Relaxed structures: Pm-3n Nb3Au(110) on P-31m Ta2N(10-10)

2 cells of Nb3Au(110) on 3 of Ta2N(10-10), with [001] along [1-210]; the film is strained by +1.5% and +0.4% in the plane and −0.9% along its normal. The learned potential PET-MAD placed the film on the substrate, for up to three pairs of terminations. DFT then relaxed up to 6 Å on each side of the interface, with the rest of the substrate held and the rest of the film rigid, and the same atoms of each slab alone.

The interface (16 Au, 27 N, 48 Nb and 54 Ta atoms), relaxed in r2SCAN+rVV10:
145
Lattice="0 5.2791 0 -14.7696 0 0 0 0 40.32" pbc="T T F"
N -12.31 2.641 6.676
N -7.387 2.641 6.676
N -2.464 2.641 6.676
Ta -11.28 0.927 6.83
Ta -6.357 0.927 6.83
Ta -1.434 0.927 6.83
Ta -13.346 4.347 6.822
Ta -8.423 4.347 6.822
Ta -3.5 4.347 6.822
N -9.847 0.001 8.136
N -4.923 0.001 8.136
N 0 0.001 8.136
Ta -13.561 1.736 8.206
Ta -8.638 1.736 8.206
Ta -3.715 1.736 8.206
Ta -11.055 3.539 8.203
Ta -6.132 3.539 8.203
Ta -1.209 3.539 8.203
Ta -11.064 0.862 9.735
Ta -6.141 0.862 9.735
Ta -1.218 0.862 9.735
N -12.307 2.643 9.729
N -7.384 2.643 9.729
N -2.461 2.643 9.729
Ta -13.561 4.417 9.735
Ta -8.638 4.417 9.735
Ta -3.715 4.417 9.735
Ta -13.549 1.767 11.263
Ta -8.626 1.767 11.263
Ta -3.703 1.767 11.263
Ta -11.067 3.51 11.261
Ta -6.143 3.51 11.261
Ta -1.22 3.51 11.261
N -12.308 5.278 11.259
N -7.385 5.278 11.259
N -2.461 5.278 11.259
Ta -11.059 0.88 12.784
Ta -6.136 0.88 12.784
Ta -1.213 0.88 12.784
N -9.846 2.64 12.784
N -4.923 2.64 12.784
N 0 2.64 12.784
Ta -13.557 4.399 12.784
Ta -8.634 4.399 12.784
Ta -3.71 4.399 12.784
N -7.378 0.006 14.306
Ta -13.554 1.764 14.297
Ta -8.631 1.764 14.303
Ta -3.716 1.753 14.326
Ta -11.057 3.524 14.297
Ta -6.131 3.518 14.31
Ta -1.216 3.505 14.328
N -12.31 5.279 14.304
N -2.469 5.269 14.324
Ta -11.066 0.882 15.817
Ta -6.116 0.871 15.831
Ta -1.228 0.872 15.844
N -7.387 2.634 15.82
N -12.3 2.659 15.812
Ta -13.573 4.406 15.818
Ta -8.62 4.426 15.823
N -2.467 2.62 15.86
Ta -3.704 4.369 15.863
Ta -13.553 1.808 17.332
Ta -8.672 1.79 17.344
Ta -11.019 3.547 17.322
N -9.847 0.035 17.355
N -0.008 0.029 17.352
Ta -3.678 1.657 17.425
Ta -6.159 3.483 17.374
Ta -1.231 3.529 17.421
N -4.908 5.205 17.382
Ta -6.266 0.828 18.729
N -12.278 2.717 18.847
Ta -13.4 4.509 18.753
Ta -1.129 0.939 18.897
Ta -11.121 0.961 18.871
N -7.433 2.622 18.899
N -2.479 2.583 18.95
Ta -8.569 4.425 18.859
Ta -3.862 4.178 18.985
Nb -10.879 3.774 20.219
Nb -8.874 1.714 20.269
Nb -1.282 3.683 20.328
Nb -3.538 1.269 20.39
Nb -13.675 2.126 20.352
Nb -6.269 3.063 20.653
Nb -6.006 0.429 21.343
Nb -13.348 4.81 21.527
Au -0.997 0.856 21.792
Au -8.453 4.578 21.769
Au -3.885 3.539 21.965
Au -11.513 2.22 22.275
Nb -8.517 2.174 23.026
Nb -1.125 3.347 23.049
Nb -10.79 5.035 23.02
Nb -3.332 0.626 23.138
Nb -13.576 1.285 23.862
Nb -5.797 1.707 23.922
Nb -6.133 4.329 23.867
Nb -13.217 3.927 24.089
Nb -8.799 0.073 24.79
Nb -1.387 0.257 24.842
Nb -3.186 2.947 24.804
Nb -10.544 2.732 24.876
Au -11.521 0.175 25.755
Au -4.136 0.175 25.755
Au -7.835 2.813 25.763
Au -0.45 2.813 25.763
Nb -14.284 0.17 26.657
Nb -6.899 0.17 26.657
Nb -12.45 2.818 26.663
Nb -5.065 2.818 26.663
Nb -9.684 1.5 27.585
Nb -2.299 1.5 27.585
Nb -9.679 4.14 27.585
Nb -2.295 4.14 27.585
Nb -12.448 0.173 28.505
Nb -5.063 0.173 28.505
Nb -14.293 2.815 28.503
Nb -6.908 2.815 28.503
Au -7.831 0.174 29.39
Au -0.447 0.174 29.39
Au -11.523 2.813 29.4
Au -4.138 2.813 29.4
Nb -10.546 0.175 30.343
Nb -3.161 0.175 30.343
Nb -8.804 2.815 30.346
Nb -1.419 2.815 30.346
Nb -13.372 1.498 31.188
Nb -5.987 1.498 31.188
Nb -13.373 4.135 31.187
Nb -5.988 4.135 31.187
Nb -8.695 0.172 32.138
Nb -1.31 0.172 32.138
Nb -10.661 2.815 32.142
Nb -3.276 2.815 32.142
Au -11.46 0.173 33.017
Au -4.075 0.173 33.017
Au -7.898 2.809 33.022
Au -0.513 2.809 33.022
Nb -14.162 0.171 33.677
Nb -6.777 0.171 33.677
Nb -12.581 2.813 33.677
Nb -5.196 2.813 33.677

The strained slab of Pm-3n Nb3Au(110) alone (16 Au and 48 Nb atoms), relaxed in r2SCAN+rVV10:
64
Lattice="0 5.2791 0 -14.7696 0 0 0 0 26.88" pbc="T T F"
Nb -9.674 1.474 6.926
Nb -2.289 1.474 6.926
Nb -9.674 4.112 6.927
Nb -2.289 4.112 6.927
Nb -12.419 0.152 7.574
Nb -5.034 0.152 7.574
Nb -14.313 2.794 7.575
Nb -6.928 2.794 7.575
Au -7.712 0.154 8.3
Au -0.327 0.154 8.3
Au -11.635 2.792 8.301
Au -4.25 2.792 8.301
Nb -10.607 0.152 9.284
Nb -3.222 0.152 9.284
Nb -8.738 2.793 9.286
Nb -1.353 2.793 9.286
Nb -13.365 1.472 10.242
Nb -5.98 1.472 10.242
Nb -13.369 4.112 10.24
Nb -5.984 4.112 10.24
Nb -8.709 0.15 11.127
Nb -1.324 0.15 11.127
Nb -10.64 2.793 11.125
Nb -3.255 2.793 11.125
Au -11.516 0.152 12.058
Au -4.132 0.152 12.058
Au -7.83 2.789 12.066
Au -0.446 2.789 12.066
Nb -14.279 0.146 12.961
Nb -6.894 0.146 12.961
Nb -12.445 2.794 12.966
Nb -5.06 2.794 12.966
Nb -9.68 1.477 13.888
Nb -2.295 1.477 13.888
Nb -9.675 4.117 13.889
Nb -2.29 4.117 13.889
Nb -12.443 0.149 14.809
Nb -5.058 0.149 14.809
Nb -14.288 2.791 14.807
Nb -6.903 2.791 14.807
Au -7.827 0.15 15.694
Au -0.442 0.15 15.694
Au -11.519 2.79 15.703
Au -4.134 2.79 15.703
Nb -10.542 0.151 16.647
Nb -3.157 0.151 16.647
Nb -8.799 2.792 16.649
Nb -1.414 2.792 16.649
Nb -13.368 1.475 17.492
Nb -5.983 1.475 17.492
Nb -13.368 4.112 17.49
Nb -5.983 4.112 17.49
Nb -8.69 0.148 18.442
Nb -1.305 0.148 18.442
Nb -10.656 2.791 18.446
Nb -3.271 2.791 18.446
Au -11.455 0.15 19.32
Au -4.071 0.15 19.32
Au -7.893 2.786 19.325
Au -0.508 2.786 19.325
Nb -14.157 0.147 19.981
Nb -6.772 0.147 19.981
Nb -12.576 2.79 19.981
Nb -5.191 2.79 19.981

The interface (16 Au, 27 N, 48 Nb and 54 Ta atoms), relaxed in r2SCAN+rVV10:
145
Lattice="0 5.2791 0 -14.7696 0 0 0 0 40.96" pbc="T T F"
N -12.31 2.641 6.685
N -7.387 2.641 6.685
N -2.464 2.641 6.685
Ta -11.28 0.927 6.839
Ta -6.357 0.927 6.839
Ta -1.434 0.927 6.839
Ta -13.346 4.347 6.831
Ta -8.423 4.347 6.831
Ta -3.5 4.347 6.831
N -9.847 0.001 8.145
N -4.923 0.001 8.145
N 0 0.001 8.145
Ta -13.561 1.736 8.215
Ta -8.638 1.736 8.215
Ta -3.715 1.736 8.215
Ta -11.055 3.539 8.212
Ta -6.132 3.539 8.212
Ta -1.209 3.539 8.212
Ta -11.064 0.862 9.744
Ta -6.141 0.862 9.744
Ta -1.218 0.862 9.744
N -12.307 2.643 9.738
N -7.384 2.643 9.738
N -2.461 2.643 9.738
Ta -13.561 4.417 9.744
Ta -8.638 4.417 9.744
Ta -3.715 4.417 9.744
Ta -13.549 1.767 11.271
Ta -8.626 1.767 11.271
Ta -3.703 1.767 11.271
Ta -11.067 3.51 11.269
Ta -6.143 3.51 11.269
Ta -1.22 3.51 11.269
N -12.308 5.278 11.268
N -7.385 5.278 11.268
N -2.461 5.278 11.268
Ta -11.059 0.88 12.792
Ta -6.136 0.88 12.792
Ta -1.213 0.88 12.792
N -9.846 2.64 12.792
N -4.923 2.64 12.792
N 0 2.64 12.792
Ta -13.557 4.399 12.792
Ta -8.634 4.399 12.792
Ta -3.71 4.399 12.792
N -2.462 0.007 14.319
Ta -13.555 1.76 14.326
Ta -8.635 1.755 14.306
Ta -3.7 1.776 14.317
Ta -11.066 3.512 14.319
Ta -6.148 3.513 14.294
Ta -1.207 3.532 14.328
N -12.315 5.274 14.328
N -7.393 5.277 14.31
Ta -11.063 0.872 15.847
Ta -6.14 0.855 15.829
Ta -1.174 0.903 15.792
N -7.385 2.627 15.824
Ta -8.643 4.396 15.834
N -12.318 2.623 15.856
N -2.468 2.652 15.856
Ta -13.559 4.386 15.857
Ta -3.68 4.449 15.875
Ta -8.624 1.734 17.344
Ta -3.82 1.792 17.346
Ta -6.041 3.5 17.292
N -9.888 0.016 17.406
Ta -11.035 3.498 17.356
N -14.719 5.26 17.38
N -4.923 5.278 17.426
Ta -13.524 1.753 17.463
Ta -1.236 3.481 17.462
Ta -1.493 0.781 18.558
N -7.24 2.669 18.721
Ta -8.516 4.309 18.706
N -2.605 2.631 18.795
Ta -6.285 0.824 18.87
N -12.258 2.65 18.851
Ta -13.507 4.379 18.934
Ta -11.187 0.804 18.956
Ta -3.709 4.411 19.046
Au -0.146 2.306 20.162
Au -8.902 1.702 20.274
Nb -11.109 3.471 20.423
Nb -6.107 3.307 20.486
Nb -3.488 1.866 20.573
Nb -1.145 4.794 20.864
Nb -8.52 4.549 21.312
Nb -13.117 0.699 21.649
Nb -5.905 0.603 21.709
Nb -13.376 3.498 22.094
Nb -3.373 4.709 22.319
Nb -1.457 2.121 22.588
Nb -10.603 4.934 22.824
Nb -8.924 2.271 22.91
Au -4.166 2.168 23.464
Au -11.582 2.231 23.648
Au -0.581 4.866 23.612
Au -7.785 4.892 23.789
Nb -4.981 4.777 24.447
Nb -14.427 2.163 24.48
Nb -6.852 2.236 24.463
Nb -12.519 4.896 24.511
Nb -2.402 0.866 25.383
Nb -2.346 3.5 25.36
Nb -9.723 0.898 25.471
Nb -9.697 3.521 25.483
Nb -12.491 2.174 26.344
Nb -5.106 2.174 26.344
Nb -14.336 4.816 26.343
Nb -6.951 4.816 26.343
Au -7.872 2.177 27.241
Au -0.487 2.177 27.241
Au -11.57 4.814 27.249
Au -4.186 4.814 27.249
Nb -10.634 2.171 28.143
Nb -3.25 2.171 28.143
Nb -8.8 4.819 28.149
Nb -1.415 4.819 28.149
Nb -13.415 0.863 29.071
Nb -6.03 0.863 29.071
Nb -13.419 3.502 29.07
Nb -6.035 3.502 29.07
Nb -10.673 4.819 30.011
Nb -3.288 4.819 30.011
Nb -8.764 2.179 30.051
Nb -1.379 2.179 30.051
Au -11.602 2.176 30.844
Au -4.217 2.176 30.844
Au -7.878 4.818 30.833
Au -0.493 4.818 30.833
Nb -12.611 4.816 31.816
Nb -5.226 4.816 31.816
Nb -14.311 2.18 32.006
Nb -6.926 2.18 32.006
Nb -9.718 0.86 32.618
Nb -2.333 0.86 32.618
Nb -9.718 3.506 32.614
Nb -2.333 3.506 32.614
Nb -14.509 4.821 33.523
Nb -7.125 4.821 33.523
Nb -12.353 2.172 33.579
Nb -4.968 2.172 33.579
Au -11.653 4.807 34.345
Au -4.268 4.807 34.345

The strained slab of Pm-3n Nb3Au(110) alone (16 Au and 48 Nb atoms), relaxed in r2SCAN+rVV10:
64
Lattice="0 5.2791 0 -14.7696 0 0 0 0 28" pbc="T T F"
Au -7.988 2.26 6.928
Au -0.603 2.26 6.928
Nb -8.627 4.899 7.668
Nb -1.242 4.899 7.668
Nb -10.879 2.26 7.753
Nb -3.494 2.26 7.753
Nb -13.422 0.937 8.607
Nb -6.038 0.937 8.607
Nb -13.422 3.577 8.607
Nb -6.038 3.577 8.607
Nb -10.633 4.897 9.243
Nb -3.248 4.897 9.243
Nb -8.926 2.256 9.457
Nb -1.541 2.256 9.457
Au -11.557 2.258 10.424
Au -4.172 2.258 10.424
Au -7.956 4.896 10.388
Au -0.571 4.896 10.388
Nb -14.341 2.257 11.203
Nb -6.956 2.257 11.203
Nb -12.534 4.897 11.161
Nb -5.149 4.897 11.161
Nb -9.746 0.942 12.192
Nb -2.361 0.942 12.192
Nb -9.745 3.57 12.192
Nb -2.361 3.57 12.192
Nb -12.526 2.254 13.094
Nb -5.141 2.254 13.094
Nb -14.371 4.896 13.092
Nb -6.986 4.896 13.092
Au -7.907 2.257 13.99
Au -0.522 2.257 13.99
Au -11.605 4.894 13.998
Au -4.221 4.894 13.998
Nb -10.669 2.251 14.892
Nb -3.285 2.251 14.892
Nb -8.835 4.899 14.898
Nb -1.45 4.899 14.898
Nb -13.45 0.943 15.82
Nb -6.065 0.943 15.82
Nb -13.454 3.582 15.82
Nb -6.07 3.582 15.82
Nb -8.799 2.259 16.801
Nb -1.414 2.259 16.801
Nb -10.708 4.899 16.76
Nb -3.323 4.899 16.76
Au -11.637 2.256 17.594
Au -4.252 2.256 17.594
Au -7.913 4.898 17.583
Au -0.528 4.898 17.583
Nb -12.646 4.896 18.566
Nb -5.261 4.896 18.566
Nb -14.346 2.26 18.755
Nb -6.961 2.26 18.755
Nb -9.753 0.94 19.367
Nb -2.368 0.94 19.367
Nb -9.753 3.586 19.363
Nb -2.368 3.586 19.363
Nb -12.388 2.252 20.329
Nb -5.003 2.252 20.329
Nb -14.544 4.901 20.272
Nb -7.16 4.901 20.272
Au -11.688 4.887 21.095
Au -4.303 4.887 21.095

The interface (16 Au, 27 N, 48 Nb and 54 Ta atoms), relaxed in r2SCAN+rVV10:
145
Lattice="0 5.2791 0 -14.7696 0 0 0 0 40.32" pbc="T T F"
N -12.31 2.641 6.634
N -7.387 2.641 6.634
N -2.464 2.641 6.634
Ta -11.28 0.927 6.788
Ta -6.357 0.927 6.788
Ta -1.434 0.927 6.788
Ta -13.346 4.347 6.78
Ta -8.423 4.347 6.78
Ta -3.5 4.347 6.78
N -9.847 0.001 8.094
N -4.923 0.001 8.094
N 0 0.001 8.094
Ta -13.561 1.736 8.164
Ta -8.638 1.736 8.164
Ta -3.715 1.736 8.164
Ta -11.055 3.539 8.161
Ta -6.132 3.539 8.161
Ta -1.209 3.539 8.161
Ta -11.064 0.862 9.693
Ta -6.141 0.862 9.693
Ta -1.218 0.862 9.693
N -12.307 2.643 9.687
N -7.384 2.643 9.687
N -2.461 2.643 9.687
Ta -13.561 4.417 9.693
Ta -8.638 4.417 9.693
Ta -3.715 4.417 9.693
Ta -13.549 1.767 11.22
Ta -8.626 1.767 11.22
Ta -3.703 1.767 11.22
Ta -11.067 3.51 11.218
Ta -6.143 3.51 11.218
Ta -1.22 3.51 11.218
N -12.308 5.278 11.217
N -7.385 5.278 11.217
N -2.461 5.278 11.217
Ta -11.059 0.88 12.741
Ta -6.136 0.88 12.741
Ta -1.213 0.88 12.741
N -9.846 2.64 12.741
N -4.923 2.64 12.741
N 0 2.64 12.741
Ta -13.557 4.399 12.741
Ta -8.634 4.399 12.741
Ta -3.71 4.399 12.741
Ta -11.076 3.504 14.25
N -7.379 0 14.26
N -2.45 0.016 14.275
Ta -13.563 1.751 14.267
Ta -8.627 1.756 14.263
Ta -3.706 1.782 14.272
Ta -6.143 3.517 14.261
Ta -1.205 3.534 14.268
N -12.323 5.27 14.271
Ta -3.733 4.44 15.749
Ta -11.028 0.85 15.75
Ta -6.157 0.879 15.813
Ta -1.195 0.903 15.797
N -12.312 2.608 15.778
N -7.386 2.624 15.8
N -2.46 2.679 15.796
Ta -13.54 4.402 15.836
Ta -8.634 4.373 15.765
Ta -13.487 1.735 17.346
Ta -3.765 1.841 17.321
Ta -11.018 3.427 17.288
Ta -6.111 3.521 17.309
Ta -1.211 3.593 17.311
N -9.831 5.215 17.313
N -14.702 0.009 17.413
N -5.03 0.087 17.366
Ta -8.661 1.719 17.366
Ta -11.234 0.661 18.725
N -7.332 2.616 18.703
Ta -8.462 4.328 18.72
Ta -3.664 4.533 18.654
Ta -1.211 1.099 18.752
N -12.279 2.533 18.83
N -2.446 2.812 18.832
Ta -13.515 4.223 18.966
Ta -6.285 0.956 19.081
Nb -10.726 3.043 20.195
Nb -3.473 1.803 20.35
Nb -1.667 4.282 20.401
Nb -9.34 0.367 20.742
Au -4.497 4.62 21.237
Au -8.079 2.697 21.339
Au -12.054 5.156 21.35
Au -0.665 1.845 21.36
Nb -7.14 5.161 22.105
Nb -5.359 2.107 22.19
Nb -12.685 2.422 22.168
Nb -14.616 4.605 22.214
Nb -2.678 0.738 23.055
Nb -2.523 3.39 23.095
Nb -10.09 3.711 23.124
Nb -9.977 1.082 23.17
Nb -14.549 2.194 24.045
Nb -7.159 2.31 24.007
Nb -5.367 4.83 24.003
Nb -12.785 4.893 24.056
Au -4.435 2.206 24.922
Au -8.109 4.916 24.885
Au -0.758 4.869 24.933
Au -11.852 2.25 24.951
Nb -9.059 2.242 25.83
Nb -1.674 2.242 25.83
Nb -10.893 4.873 25.824
Nb -3.508 4.873 25.824
Nb -13.678 0.925 26.752
Nb -6.293 0.925 26.752
Nb -13.673 3.565 26.752
Nb -6.288 3.565 26.752
Nb -10.902 2.239 27.671
Nb -3.517 2.239 27.671
Nb -9.057 4.876 27.672
Nb -1.672 4.876 27.672
Au -8.136 2.237 28.577
Au -0.751 2.237 28.577
Au -11.822 4.879 28.569
Au -4.437 4.879 28.569
Nb -12.719 2.239 29.513
Nb -5.334 2.239 29.513
Nb -14.617 4.877 29.507
Nb -7.232 4.877 29.507
Nb -9.982 0.924 30.388
Nb -2.597 0.924 30.388
Nb -9.985 3.563 30.383
Nb -2.6 3.563 30.383
Nb -14.617 2.237 31.306
Nb -7.232 2.237 31.306
Nb -12.725 4.877 31.307
Nb -5.34 4.877 31.307
Au -11.767 2.239 32.279
Au -4.382 2.239 32.279
Au -8.186 4.877 32.267
Au -0.801 4.877 32.267
Nb -9.079 2.244 32.984
Nb -1.694 2.244 32.984
Nb -10.872 4.884 32.982
Nb -3.487 4.884 32.982
Nb -13.681 0.927 33.737
Nb -6.296 0.927 33.737
Nb -13.671 3.57 33.738
Nb -6.286 3.57 33.738

The strained slab of Pm-3n Nb3Au(110) alone (16 Au and 48 Nb atoms), relaxed in r2SCAN+rVV10:
64
Lattice="0 5.2791 0 -14.7696 0 0 0 0 26.88" pbc="T T F"
Nb -10.79 2.275 6.905
Nb -3.405 2.275 6.905
Nb -9.157 4.92 6.905
Nb -1.772 4.92 6.905
Au -8.049 2.28 7.514
Au -0.664 2.28 7.514
Au -11.898 4.917 7.516
Au -4.513 4.917 7.516
Nb -12.759 2.278 8.435
Nb -5.374 2.278 8.435
Nb -14.573 4.919 8.435
Nb -7.188 4.919 8.435
Nb -9.973 0.958 9.303
Nb -2.589 0.958 9.303
Nb -9.975 3.598 9.303
Nb -2.59 3.598 9.303
Nb -14.545 2.279 10.261
Nb -7.16 2.279 10.261
Nb -12.789 4.915 10.263
Nb -5.405 4.915 10.263
Au -11.793 2.275 11.161
Au -4.408 2.275 11.161
Au -8.155 4.919 11.159
Au -0.77 4.919 11.159
Nb -9.054 2.281 12.073
Nb -1.669 2.281 12.073
Nb -10.888 4.912 12.067
Nb -3.503 4.912 12.067
Nb -13.674 0.963 12.995
Nb -6.289 0.963 12.995
Nb -13.669 3.603 12.995
Nb -6.284 3.603 12.995
Nb -10.897 2.278 13.914
Nb -3.513 2.278 13.914
Nb -9.052 4.915 13.915
Nb -1.667 4.915 13.915
Au -8.132 2.276 14.82
Au -0.747 2.276 14.82
Au -11.818 4.917 14.812
Au -4.433 4.917 14.812
Nb -12.715 2.278 15.756
Nb -5.33 2.278 15.756
Nb -14.612 4.916 15.75
Nb -7.227 4.916 15.75
Nb -9.978 0.963 16.631
Nb -2.593 0.963 16.631
Nb -9.98 3.601 16.627
Nb -2.595 3.601 16.627
Nb -14.613 2.276 17.549
Nb -7.228 2.276 17.549
Nb -12.721 4.915 17.55
Nb -5.336 4.915 17.55
Au -11.763 2.278 18.522
Au -4.378 2.278 18.522
Au -8.182 4.915 18.51
Au -0.797 4.915 18.51
Nb -9.074 2.283 19.227
Nb -1.689 2.283 19.227
Nb -10.868 4.923 19.225
Nb -3.483 4.923 19.225
Nb -13.677 0.966 19.98
Nb -6.292 0.966 19.98
Nb -13.666 3.609 19.981
Nb -6.282 3.609 19.981
